Relaxed structures from a DFT study of Al on Si's site next to Bi on Si's site in Si (Fd-3m)

They can include metastable forms, forms that only their symmetry keeps from distorting, and reference structures, such as a clean host or a free molecule. Many lattices were held, and may come from another functional. Learned potentials proposed many of the starting structures, and made any amorphous part.

A supercell with the defect (1 Al, 1 Bi and 214 Si atoms), relaxed in r2SCAN:
216
Lattice="16.3327 0 0 0 0 16.3327 0 -16.3327 0" pbc="T T T"
Si 0.681 -15.655 0.685
Si 6.126 -15.652 0.683
Si 11.571 -15.649 0.679
Si 14.306 -12.967 0.718
Si 3.403 -12.933 0.683
Si 8.85 -12.928 0.679
Si 0.696 -10.219 0.71
Si 6.127 -10.209 0.683
Si 11.531 -10.192 0.718
Si 3.426 -7.483 0.705
Si 8.843 -7.485 0.685
Si 14.28 -7.47 0.71
Si 6.126 -4.761 0.685
Si 11.566 -4.763 0.683
Si 0.683 -4.74 0.705
Si 3.405 -2.04 0.685
Si 8.847 -2.04 0.683
Si 14.29 -2.039 0.683
Si 4.765 -14.292 2.043
Si 10.21 -14.289 2.04
Si 7.486 -11.572 2.042
Si 12.931 -11.568 2.036
Si 15.651 -8.848 2.046
Si 2.043 -6.123 2.048
Si 7.485 -6.122 2.044
Si 4.764 -3.402 2.044
Si 10.207 -3.401 2.043
Si 2.044 -0.681 2.044
Si 7.487 -0.679 2.043
Si 12.927 -0.68 2.042
Si 15.65 -14.322 2.072
Si 2.06 -11.568 2.061
Si 4.778 -8.849 2.057
Si 10.177 -8.849 2.072
Si 12.931 -6.106 2.061
Si 15.65 -3.388 2.057
Si 3.404 -15.653 3.403
Si 8.848 -15.651 3.401
Si 14.288 -15.671 3.421
Si 0.682 -12.935 3.406
Si 6.126 -12.933 3.402
Si 11.571 -12.928 3.399
Si 3.415 -10.21 3.417
Si 8.828 -10.211 3.421
Si 14.288 -10.211 3.404
Si 0.679 -7.487 3.405
Si 6.13 -7.483 3.41
Si 11.564 -7.485 3.406
Si 3.404 -4.763 3.406
Si 8.846 -4.763 3.403
Si 14.289 -4.751 3.417
Si 0.683 -2.036 3.41
Si 6.125 -2.041 3.404
Si 11.566 -2.041 3.402
Si 2.044 -14.293 4.764
Si 7.487 -14.292 4.762
Si 12.927 -14.292 4.763
Si 4.771 -11.573 4.768
Si 10.207 -11.572 4.763
Si 15.652 -11.572 4.762
Si 2.044 -8.847 4.764
Si 7.479 -8.847 4.771
Si 12.927 -8.847 4.762
Si 4.764 -6.123 4.765
Si 10.205 -6.123 4.764
Si 15.652 -6.122 4.764
Si 2.043 -3.402 4.765
Si 7.486 -3.402 4.764
Si 12.926 -3.395 4.768
Si 4.764 -0.681 4.764
Si 10.207 -0.679 4.762
Si 15.652 -0.688 4.771
Si 0.683 -15.66 6.12
Si 6.125 -15.653 6.124
Si 11.566 -15.652 6.124
Si 3.405 -12.935 6.123
Si 8.847 -12.933 6.124
Si 14.29 -12.933 6.123
Si 0.682 -10.211 6.121
Si 6.128 -10.211 6.122
Si 11.566 -10.209 6.122
Si 3.404 -7.486 6.124
Si 8.839 -7.483 6.12
Si 14.288 -7.485 6.121
Si 0.68 -4.762 6.124
Si 6.124 -4.763 6.125
Si 11.564 -4.761 6.123
Si 3.403 -2.042 6.125
Si 8.846 -2.041 6.124
Si 14.288 -2.039 6.122
Si 4.764 -14.294 7.485
Si 10.207 -14.292 7.484
Si 15.65 -14.307 7.471
Si 2.044 -11.573 7.479
Si 7.481 -11.573 7.478
Si 12.927 -11.572 7.483
Si 4.778 -8.845 7.471
Si 10.192 -8.849 7.471
Si 15.651 -8.848 7.477
Si 2.044 -6.122 7.483
Si 7.485 -6.123 7.485
Si 12.926 -6.122 7.479
Si 4.764 -3.402 7.485
Si 10.205 -3.402 7.485
Si 15.654 -3.388 7.471
Si 2.043 -0.682 7.485
Si 7.486 -0.681 7.485
Si 12.926 -0.685 7.478
Si 3.404 -15.656 8.846
Si 8.846 -15.653 8.846
Si 14.289 -15.666 8.835
Si 0.683 -12.954 8.823
Si 6.126 -12.935 8.844
Si 11.566 -12.933 8.846
Si 3.43 -10.214 8.819
Si 8.833 -10.21 8.835
Si 14.292 -10.207 8.84
Si 0.678 -7.488 8.835
Si 6.126 -7.486 8.846
Si 11.545 -7.483 8.823
Si 3.402 -4.764 8.847
Si 8.843 -4.763 8.846
Si 14.285 -4.736 8.819
Si 0.68 -2.041 8.846
Si 6.124 -2.042 8.846
Si 11.564 -2.04 8.844
Si 2.043 -14.297 10.207
Si 7.485 -14.293 10.206
Si 12.931 -14.31 10.19
Si 4.77 -11.573 10.205
Si 10.189 -11.568 10.19
Si 15.643 -11.61 10.173
Si 12.889 -8.856 10.173
Si 2.088 -8.838 10.162
Si 7.485 -8.847 10.205
Si 4.767 -6.122 10.205
Si 10.202 -6.123 10.207
Si 15.661 -6.079 10.162
Si 2.044 -3.4 10.205
Si 7.485 -3.402 10.206
Si 12.926 -3.396 10.205
Si 4.764 -0.682 10.206
Si 10.205 -0.681 10.206
Si 15.652 -0.681 10.205
Si 0.82 -10.329 11.429
Si 14.17 -7.346 11.429
Si 0.679 -15.655 11.57
Si 6.13 -15.66 11.566
Si 11.564 -15.655 11.568
Si 3.426 -12.954 11.566
Si 14.28 -12.959 11.553
Si 8.843 -12.935 11.568
Si 6.128 -10.211 11.568
Si 11.54 -10.218 11.553
Si 3.414 -7.488 11.571
Si 8.844 -7.487 11.57
Si 0.678 -4.752 11.571
Si 6.126 -4.762 11.569
Si 11.545 -4.74 11.566
Si 3.404 -2.041 11.569
Si 8.839 -2.037 11.566
Si 14.288 -2.038 11.568
Si 4.778 -14.307 12.932
Si 10.177 -14.322 12.932
Si 15.651 -14.295 12.931
Si 2.076 -11.61 12.939
Si 7.487 -11.572 12.93
Si 12.85 -11.649 12.863
Si 4.773 -8.848 12.931
Si 10.203 -8.848 12.931
Si 2.088 -6.078 12.921
Si 7.485 -6.122 12.93
Si 12.889 -6.09 12.939
Si 4.778 -3.388 12.928
Si 10.192 -3.388 12.932
Si 15.651 -3.394 12.931
Si 2.044 -0.681 12.93
Si 7.479 -0.688 12.93
Si 12.927 -0.679 12.93
Bi 15.615 -8.884 12.968
Si 3.415 -15.666 14.293
Si 8.828 -15.671 14.294
Si 14.288 -15.653 14.294
Si 0.696 -12.959 14.302
Si 11.531 -12.967 14.276
Si 6.127 -12.933 14.292
Si 3.409 -10.207 14.29
Si 8.845 -10.211 14.294
Si 6.128 -7.485 14.294
Si 11.54 -7.47 14.302
Si 8.833 -4.751 14.293
Si 14.292 -4.757 14.29
Si 3.43 -4.736 14.297
Si 0.682 -2.038 14.294
Si 6.128 -2.039 14.294
Si 11.566 -2.04 14.292
Si 0.82 -7.346 14.412
Al 14.077 -10.422 14.505
Si 2.06 -14.31 15.651
Si 7.487 -14.292 15.655
Si 12.931 -14.286 15.651
Si 4.766 -11.572 15.655
Si 10.213 -11.568 15.651
Si 15.719 -11.649 15.732
Si 2.076 -8.856 15.693
Si 7.487 -8.847 15.655
Si 12.85 -8.78 15.732
Si 4.77 -6.122 15.656
Si 10.189 -6.107 15.651
Si 15.643 -6.09 15.693
Si 2.044 -3.396 15.656
Si 7.481 -3.395 15.656
Si 12.927 -3.4 15.655
Si 4.771 -0.685 15.656
Si 10.207 -0.68 15.655
Si 15.652 -0.679 15.655

A supercell with the defect (1 Bi and 215 Si atoms, charge +1), relaxed in r2SCAN:
216
Lattice="16.3327 0 0 0 0 16.3327 0 -16.3327 0" pbc="T T T"
Si 0.683 -15.655 0.676
Si 6.131 -15.656 0.674
Si 11.566 -15.653 0.679
Si 3.406 -12.93 0.678
Si 8.84 -12.928 0.674
Si 14.288 -12.928 0.676
Si 0.681 -10.205 0.678
Si 6.125 -10.206 0.681
Si 11.565 -10.205 0.678
Si 3.404 -7.486 0.681
Si 8.846 -7.486 0.68
Si 14.287 -7.479 0.674
Si 0.683 -4.771 0.674
Si 6.125 -4.765 0.68
Si 11.566 -4.765 0.681
Si 3.406 -2.046 0.678
Si 8.846 -2.044 0.681
Si 14.29 -2.045 0.679
Si 4.78 -14.288 2.026
Si 10.192 -14.294 2.026
Si 15.652 -14.291 2.029
Si 2.046 -11.565 2.036
Si 7.485 -11.566 2.039
Si 12.927 -11.566 2.034
Si 4.765 -8.845 2.04
Si 10.207 -8.845 2.04
Si 15.655 -8.831 2.026
Si 2.044 -6.125 2.039
Si 7.486 -6.124 2.04
Si 12.928 -6.124 2.04
Si 4.765 -3.404 2.04
Si 10.207 -3.404 2.041
Si 15.65 -3.418 2.026
Si 2.045 -0.683 2.034
Si 7.487 -0.683 2.04
Si 12.927 -0.684 2.038
Si 3.43 -15.659 3.375
Si 8.844 -15.653 3.401
Si 14.293 -15.65 3.39
Si 0.679 -12.932 3.388
Si 6.128 -12.93 3.4
Si 11.541 -12.924 3.375
Si 3.404 -10.207 3.402
Si 8.843 -10.205 3.399
Si 14.284 -10.18 3.375
Si 0.681 -7.483 3.4
Si 6.125 -7.486 3.401
Si 11.565 -7.483 3.4
Si 3.406 -4.767 3.399
Si 8.846 -4.764 3.401
Si 14.29 -4.767 3.4
Si 0.687 -2.07 3.375
Si 6.128 -2.046 3.4
Si 11.568 -2.043 3.402
Si 2.087 -14.277 4.719
Si 12.885 -14.302 4.719
Si 15.667 -11.524 4.718
Si 15.641 -0.725 4.719
Si 7.486 -14.291 4.761
Si 4.769 -11.565 4.759
Si 10.2 -11.566 4.761
Si 2.046 -8.842 4.759
Si 7.486 -8.844 4.761
Si 12.927 -8.839 4.761
Si 4.766 -6.125 4.761
Si 10.206 -6.124 4.761
Si 15.652 -6.125 4.761
Si 2.045 -3.41 4.761
Si 7.487 -3.405 4.761
Si 12.927 -3.407 4.76
Si 4.772 -0.683 4.761
Si 10.204 -0.684 4.76
Si 0.832 -15.801 5.973
Si 14.142 -12.778 5.973
Si 6.129 -15.655 6.122
Si 11.555 -15.65 6.128
Si 3.418 -12.932 6.126
Si 8.842 -12.928 6.122
Si 0.679 -10.193 6.126
Si 6.128 -10.205 6.124
Si 11.541 -10.181 6.118
Si 3.405 -7.483 6.124
Si 8.84 -7.479 6.122
Si 14.288 -7.481 6.122
Si 0.683 -4.769 6.122
Si 6.131 -4.771 6.122
Si 11.566 -4.767 6.125
Si 3.43 -2.07 6.118
Si 14.293 -2.056 6.128
Si 8.844 -2.045 6.125
Si 4.777 -14.291 7.486
Si 10.195 -14.291 7.486
Bi 15.649 -14.294 7.488
Si 7.486 -11.566 7.486
Si 2.087 -11.524 7.472
Si 12.886 -11.525 7.497
Si 4.779 -8.831 7.483
Si 10.192 -8.831 7.488
Si 15.652 -8.834 7.486
Si 2.045 -6.125 7.486
Si 7.486 -6.125 7.486
Si 12.927 -6.125 7.486
Si 4.779 -3.418 7.488
Si 10.191 -3.419 7.484
Si 15.652 -3.416 7.486
Si 2.086 -0.725 7.497
Si 7.486 -0.684 7.486
Si 12.884 -0.727 7.475
Si 3.416 -15.65 8.845
Si 6.13 -12.928 8.85
Si 11.555 -12.933 8.845
Si 8.844 -10.206 8.848
Si 14.293 -10.195 8.845
Si 11.566 -7.484 8.848
Si 3.405 -4.767 8.848
Si 0.678 -2.056 8.845
Si 6.127 -2.045 8.848
Si 8.841 -15.656 8.85
Si 3.43 -10.181 8.854
Si 0.683 -7.481 8.85
Si 6.131 -7.479 8.851
Si 8.839 -4.772 8.851
Si 14.288 -4.77 8.85
Si 11.539 -2.071 8.856
Si 14.136 -15.808 9.002
Si 0.832 -12.779 8.996
Si 7.486 -14.291 10.211
Si 4.772 -11.566 10.211
Si 10.204 -11.566 10.211
Si 2.045 -8.839 10.211
Si 7.487 -8.845 10.21
Si 12.927 -8.843 10.211
Si 4.766 -6.124 10.21
Si 10.206 -6.126 10.211
Si 15.652 -6.125 10.211
Si 2.045 -3.407 10.211
Si 7.485 -3.405 10.211
Si 12.926 -3.412 10.212
Si 4.768 -0.684 10.211
Si 10.199 -0.684 10.212
Si 2.086 -14.302 10.253
Si 12.884 -14.28 10.254
Si 15.641 -11.525 10.253
Si 15.663 -0.727 10.254
Si 0.678 -15.65 11.583
Si 6.127 -15.653 11.572
Si 11.539 -15.661 11.599
Si 3.43 -12.924 11.597
Si 8.844 -12.93 11.572
Si 14.293 -12.933 11.583
Si 0.687 -10.181 11.597
Si 6.128 -10.205 11.573
Si 11.568 -10.208 11.57
Si 3.406 -7.483 11.573
Si 8.846 -7.487 11.572
Si 14.29 -7.484 11.572
Si 0.681 -4.767 11.572
Si 6.124 -4.764 11.572
Si 11.564 -4.768 11.574
Si 14.282 -2.071 11.599
Si 3.403 -2.043 11.57
Si 8.842 -2.046 11.574
Si 4.779 -14.294 12.946
Si 10.192 -14.289 12.947
Si 15.652 -14.291 12.943
Si 2.045 -11.566 12.938
Si 7.487 -11.566 12.932
Si 12.927 -11.566 12.934
Si 4.765 -8.845 12.931
Si 10.207 -8.846 12.931
Si 15.65 -8.831 12.946
Si 2.044 -6.124 12.932
Si 7.486 -6.125 12.931
Si 12.927 -6.126 12.932
Si 4.764 -3.404 12.931
Si 10.206 -3.405 12.932
Si 15.654 -3.419 12.946
Si 2.045 -0.684 12.934
Si 7.485 -0.683 12.932
Si 12.926 -0.684 12.939
Si 3.405 -15.653 14.294
Si 8.839 -15.656 14.299
Si 14.288 -15.656 14.297
Si 0.683 -12.928 14.297
Si 6.131 -12.928 14.298
Si 11.566 -12.93 14.294
Si 3.406 -10.205 14.295
Si 8.846 -10.207 14.292
Si 14.29 -10.206 14.294
Si 0.683 -7.479 14.298
Si 6.125 -7.485 14.292
Si 11.566 -7.487 14.292
Si 3.404 -4.764 14.292
Si 8.845 -4.765 14.293
Si 14.287 -4.772 14.299
Si 0.68 -2.045 14.294
Si 6.124 -2.044 14.292
Si 11.564 -2.046 14.296
Si 2.045 -14.291 15.652
Si 7.486 -14.291 15.652
Si 12.927 -14.291 15.652
Si 4.766 -11.566 15.652
Si 10.206 -11.566 15.651
Si 15.652 -11.566 15.652
Si 2.044 -8.844 15.652
Si 7.486 -8.846 15.652
Si 12.928 -8.845 15.651
Si 4.765 -6.125 15.652
Si 10.207 -6.125 15.652
Si 15.652 -6.125 15.652
Si 2.044 -3.405 15.651
Si 7.486 -3.404 15.652
Si 12.927 -3.405 15.653
Si 4.766 -0.683 15.651
Si 10.206 -0.683 15.653
Si 15.652 -0.684 15.652
